Relaxed structures: R-3c InF3(01-12) on P3121 Se(10-10)

3 cells of InF3(01-12) on 4 of Se(10-10), with [2-1-10] along [0001]; the film is strained by +0.1% and −1.0% in the plane and +0.4% along its normal. The learned potential PET-MAD placed the film on the substrate, for up to three pairs of terminations. DFT then relaxed up to 6 Å on each side of the interface, with the rest of the substrate held and the rest of the film rigid, and the same atoms of each slab alone.

The interface (90 F, 30 In and 72 Se atoms), relaxed in r2SCAN+rVV10:
192
Lattice="0 5.0312 0 -17.2478 0 0 0 0 56" pbc="T T F"
Se -14.646 4.926 7.574
Se -10.334 4.926 7.574
Se -6.022 4.926 7.574
Se -1.71 4.926 7.574
Se -16.063 1.598 8.353
Se -11.751 1.598 8.353
Se -7.439 1.598 8.353
Se -3.127 1.598 8.353
Se -14.628 3.26 9.269
Se -10.316 3.26 9.269
Se -6.005 3.26 9.269
Se -1.692 3.26 9.269
Se -16.792 5.018 11.454
Se -12.48 5.018 11.454
Se -8.168 5.018 11.454
Se -3.856 5.018 11.454
Se -13.918 1.677 12.298
Se -9.606 1.677 12.298
Se -5.294 1.677 12.298
Se -0.982 1.677 12.298
Se -16.757 3.354 13.149
Se -12.445 3.354 13.149
Se -8.133 3.354 13.149
Se -3.821 3.354 13.149
Se -14.601 0 15.182
Se -10.289 0 15.182
Se -5.977 0 15.182
Se -1.665 0 15.182
Se -16.074 1.677 16.033
Se -11.762 1.677 16.033
Se -7.45 1.677 16.033
Se -3.138 1.677 16.033
Se -14.601 3.354 16.883
Se -10.289 3.354 16.883
Se -5.977 3.354 16.883
Se -1.665 3.354 16.883
Se -16.757 0 18.916
Se -12.445 0 18.916
Se -8.133 0 18.916
Se -3.821 0 18.916
Se -13.918 1.677 19.767
Se -9.606 1.677 19.767
Se -5.294 1.677 19.767
Se -0.982 1.677 19.767
Se -16.757 3.354 20.618
Se -12.445 3.354 20.618
Se -8.133 3.354 20.618
Se -3.821 3.354 20.618
Se -14.601 0 22.65
Se -10.289 0 22.65
Se -5.977 0 22.65
Se -1.665 0 22.65
Se -16.056 1.689 23.483
Se -11.734 1.69 23.528
Se -7.45 1.673 23.532
Se -3.175 1.661 23.488
Se -14.557 3.349 24.357
Se -10.273 3.371 24.36
Se -6.039 3.385 24.376
Se -1.731 3.359 24.352
Se -16.718 4.961 26.145
Se -12.524 0.011 26.395
Se -3.938 0.348 26.714
Se -8.365 0.328 26.889
Se -0.897 1.604 27.089
Se -14.069 1.682 27.1
Se -9.805 1.964 27.689
Se -4.958 2.039 27.848
Se -16.76 3.339 27.873
Se -12.826 3.418 28.112
Se -3.188 3.624 28.247
Se -8.212 3.585 28.507
F -11.756 0.422 29.408
F -6.169 0.002 29.497
F -15.982 0.071 30.041
F -2.035 1.796 30.543
F -13.773 2.161 30.719
F -16.579 2.669 30.731
F -10.897 2.881 30.692
F -7.991 1.84 30.788
F -5.151 2.654 30.789
In -3.27 3.403 31.144
In -11.949 1.169 31.234
In -9.053 3.605 31.234
In -6.165 0.899 31.285
In -0.233 0.944 31.309
In -14.928 3.764 31.355
F -1.438 4.313 31.427
F -4.22 0.15 31.634
F -10.107 0.272 31.766
F -13.141 4.603 31.844
F -7.298 4.348 32.011
F -16.028 0.083 32.519
F -0.828 1.747 33.13
F -9.363 2.794 33.13
F -3.498 2.796 33.104
F -6.345 1.728 33.173
F -12.174 1.838 33.176
F -15.075 2.719 33.169
F -14.272 0.144 34.501
F -8.543 0.165 34.482
F -2.789 0.15 34.452
F -11.397 4.378 34.459
F -5.637 4.358 34.456
F -0.006 4.268 34.618
In -12.481 1.002 35.06
In -6.735 0.985 35.068
In -0.984 0.996 35.068
In -15.364 3.514 35.061
In -9.611 3.509 35.058
In -3.848 3.503 35.052
F -16.448 1.853 35.67
F -10.698 1.853 35.67
F -4.949 1.853 35.67
F -13.561 2.659 35.653
F -7.811 2.659 35.653
F -2.062 2.659 35.653
F -12.824 0.208 36.951
F -7.075 0.208 36.951
F -1.326 0.208 36.951
F -15.64 4.294 36.959
F -9.891 4.294 36.959
F -4.142 4.294 36.959
F -12.015 2.645 38.236
F -6.266 2.645 38.236
F -0.517 2.645 38.236
F -14.906 1.84 38.258
F -9.157 1.84 38.258
F -3.408 1.84 38.258
In -13.108 0.991 38.855
In -7.359 0.991 38.855
In -1.61 0.991 38.855
In -15.983 3.509 38.855
In -10.234 3.509 38.855
In -4.485 3.509 38.855
F -17.061 0.144 39.453
F -11.312 0.144 39.453
F -5.562 0.144 39.453
F -14.199 4.368 39.47
F -8.449 4.368 39.47
F -2.7 4.368 39.47
F -13.391 1.778 40.759
F -7.642 1.778 40.759
F -1.893 1.778 40.759
F -16.325 2.724 40.751
F -10.575 2.724 40.751
F -4.826 2.724 40.751
F -15.516 0.129 42.036
F -9.766 0.129 42.036
F -4.017 0.129 42.036
F -12.657 4.355 42.058
F -6.908 4.355 42.058
F -1.159 4.355 42.058
In -13.734 0.993 42.655
In -7.985 0.993 42.655
In -2.236 0.993 42.655
In -16.608 3.507 42.655
In -10.859 3.507 42.655
In -5.11 3.507 42.655
F -11.942 1.856 43.262
F -6.193 1.856 43.262
F -0.444 1.856 43.262
F -14.819 2.657 43.261
F -9.069 2.657 43.261
F -3.32 2.657 43.261
F -16.869 4.397 44.494
F -11.12 4.397 44.494
F -5.371 4.397 44.494
F -14.022 0.294 44.622
F -8.272 0.294 44.622
F -2.523 0.294 44.622
F -16.156 1.806 45.929
F -10.406 1.806 45.929
F -4.657 1.806 45.929
F -13.125 2.614 45.858
F -7.376 2.614 45.858
F -1.627 2.614 45.858
In -17.14 3.548 46.341
In -11.39 3.548 46.341
In -5.641 3.548 46.341
In -14.291 0.998 46.59
In -8.542 0.998 46.59
In -2.793 0.998 46.59
F -12.489 0.019 47.147
F -6.74 0.019 47.147
F -0.991 0.019 47.147
F -15.399 4.301 47.052
F -9.65 4.301 47.052
F -3.901 4.301 47.052
F -14.454 1.87 48.325
F -8.704 1.87 48.325
F -2.955 1.87 48.325

The strained slab of R-3c InF3(01-12) alone (90 F and 30 In atoms), relaxed in r2SCAN+rVV10:
120
Lattice="0 5.0312 0 -17.2478 0 0 0 0 32" pbc="T T F"
F -6.037 4.956 6.548
F -16.079 0.147 7.108
F -13.256 4.812 7.107
F -1.937 1.933 7.65
F -7.889 1.952 7.669
F -10.821 2.4 7.668
F -4.857 2.477 7.776
F -13.728 2.248 7.904
F -16.491 2.812 7.909
In -6.132 0.86 8.252
In -12.19 0.985 8.419
In -0.14 1.062 8.423
In -14.798 3.958 8.393
In -9.154 3.306 8.474
In -3.165 3.323 8.53
F -10.341 4.973 8.459
F -1.484 4.474 8.578
F -7.538 4.447 8.942
F -4.282 5.008 8.882
F -15.929 0.217 9.62
F -13.158 4.608 9.59
F -6.403 1.63 10.183
F -15.067 2.827 10.249
F -12.002 1.84 10.311
F -0.876 1.776 10.25
F -9.313 2.592 10.362
F -3.568 2.587 10.375
F -2.748 0.082 11.544
F -8.505 0.094 11.579
F -5.634 4.331 11.598
F -11.328 4.399 11.576
F -17.245 4.265 11.707
F -14.362 0.239 11.803
In -12.489 0.983 12.17
In -6.721 0.978 12.165
In -0.963 0.984 12.189
In -15.352 3.498 12.17
In -9.605 3.485 12.232
In -3.837 3.497 12.228
F -16.438 1.836 12.805
F -10.688 1.836 12.805
F -4.939 1.836 12.805
F -13.551 2.643 12.788
F -7.802 2.643 12.788
F -2.052 2.643 12.788
F -12.814 0.192 14.085
F -7.065 0.192 14.085
F -1.316 0.192 14.085
F -15.631 4.277 14.093
F -9.881 4.277 14.093
F -4.132 4.277 14.093
F -14.896 1.823 15.393
F -9.147 1.823 15.393
F -3.398 1.823 15.393
F -12.005 2.628 15.37
F -6.256 2.628 15.37
F -0.507 2.628 15.37
In -13.098 0.975 15.989
In -7.349 0.975 15.989
In -1.6 0.975 15.989
In -15.974 3.492 15.99
In -10.224 3.492 15.99
In -4.475 3.492 15.99
F -17.051 0.127 16.588
F -11.302 0.127 16.588
F -5.552 0.127 16.588
F -14.189 4.352 16.605
F -8.439 4.352 16.605
F -2.69 4.352 16.605
F -13.381 1.761 17.894
F -7.632 1.761 17.894
F -1.883 1.761 17.894
F -16.314 2.707 17.885
F -10.565 2.707 17.885
F -4.816 2.707 17.885
F -15.506 0.112 19.171
F -9.756 0.112 19.171
F -4.007 0.112 19.171
F -12.647 4.339 19.193
F -6.898 4.339 19.193
F -1.149 4.339 19.193
In -13.724 0.976 19.79
In -7.975 0.976 19.79
In -2.226 0.976 19.79
In -16.598 3.49 19.789
In -10.849 3.49 19.789
In -5.1 3.49 19.789
F -11.932 1.84 20.397
F -6.183 1.84 20.397
F -0.434 1.84 20.397
F -14.809 2.64 20.395
F -9.059 2.64 20.395
F -3.31 2.64 20.395
F -16.859 4.38 21.628
F -11.11 4.38 21.628
F -5.361 4.38 21.628
F -14.012 0.277 21.757
F -8.262 0.277 21.757
F -2.513 0.277 21.757
F -13.115 2.598 22.992
F -7.366 2.598 22.992
F -1.617 2.598 22.992
F -16.146 1.79 23.064
F -10.396 1.79 23.064
F -4.647 1.79 23.064
In -17.13 3.531 23.476
In -11.38 3.531 23.476
In -5.631 3.531 23.476
In -14.281 0.981 23.725
In -8.532 0.981 23.725
In -2.783 0.981 23.725
F -15.389 4.285 24.187
F -9.64 4.285 24.187
F -3.891 4.285 24.187
F -12.479 0.002 24.282
F -6.73 0.002 24.282
F -0.981 0.002 24.282
F -14.444 1.853 25.459
F -8.694 1.853 25.459
F -2.945 1.853 25.459
